Relaxed crystal structures

NdMg3 (Fm-3m), relaxed in r2SCAN+rVV10:
{"group": "Fm-3m", "cell": {"a": 7.381}, "sites": [["Nd", "4a", 0, 0, 0], ["Mg", "4b", 0.5, 0.5, 0.5], ["Mg", "8c", 0.25, 0.25, 0.25]]}

Nd2MgSb4 (P-4m2), relaxed in r2SCAN+rVV10:
{"group": "P-4m2", "cell": {"a": 4.274, "c": 11.248}, "sites": [["Nd", "2g", 0, 0.5, 0.2711], ["Mg", "1a", 0, 0, 0], ["Sb", "1c", 0.5, 0.5, 0.5], ["Sb", "1d", 0, 0, 0.5], ["Sb", "2g", 0, 0.5, 0.833]]}

NdMg (Pm-3m), relaxed in r2SCAN+rVV10:
{"group": "Pm-3m", "cell": {"a": 3.878}, "sites": [["Nd", "1a", 0, 0, 0], ["Mg", "1b", 0.5, 0.5, 0.5]]}

Nd2Mg7 (R-3m), relaxed in r2SCAN+rVV10:
{"group": "R-3m", "cell": {"a": 6.045, "c": 44.439}, "sites": [["Nd", "6c", 0, 0, 0.3483], ["Nd", "6c", 0, 0, 0.447], ["Mg", "3a", 0, 0, 0], ["Mg", "6c", 0, 0, 0.1109], ["Mg", "6c", 0, 0, 0.2218], ["Mg", "9d", 0.5, 0, 0.5], ["Mg", "18h", 0.1651, 0.8349, 0.7224]]}

Nd2Mg (Cmcm), relaxed in r2SCAN+rVV10:
{"group": "Cmcm", "cell": {"a": 3.852, "b": 17.486, "c": 5.579}, "sites": [["Nd", "4c", 0, 0.087, 0.25], ["Nd", "4c", 0, 0.7725, 0.25], ["Mg", "4c", 0, 0.4311, 0.25]]}

Nd5Mg (R32), relaxed in r2SCAN+rVV10:
{"group": "R32", "cell": {"a": 6.309, "c": 16.969}, "sites": [["Nd", "6c", 0, 0, 0.1539], ["Nd", "9d", 0.6212, 0, 0], ["Mg", "3b", 0, 0, 0.5]]}

Nd3Mg2Sb3 (P63/mcm), relaxed in r2SCAN+rVV10:
{"group": "P6_3/mcm", "cell": {"a": 9.009, "c": 6.361}, "sites": [["Mg", "4d", "1/3", "2/3", 0], ["Nd", "6g", 0.2559, 0, 0.25], ["Sb", "6g", 0.6066, 0, 0.25]]}

Nd5Mg2 (C2/c), relaxed in r2SCAN+rVV10:
{"group": "C2/c", "cell": {"a": 15.829, "b": 6.073, "c": 9.209, "beta": 96.2}, "sites": [["Nd", "4e", 0, 0.1897, 0.25], ["Nd", "8f", 0.1352, 0.1965, 0.9638], ["Nd", "8f", 0.2254, 0.3372, 0.3258], ["Mg", "8f", 0.07, 0.3213, 0.6086]]}
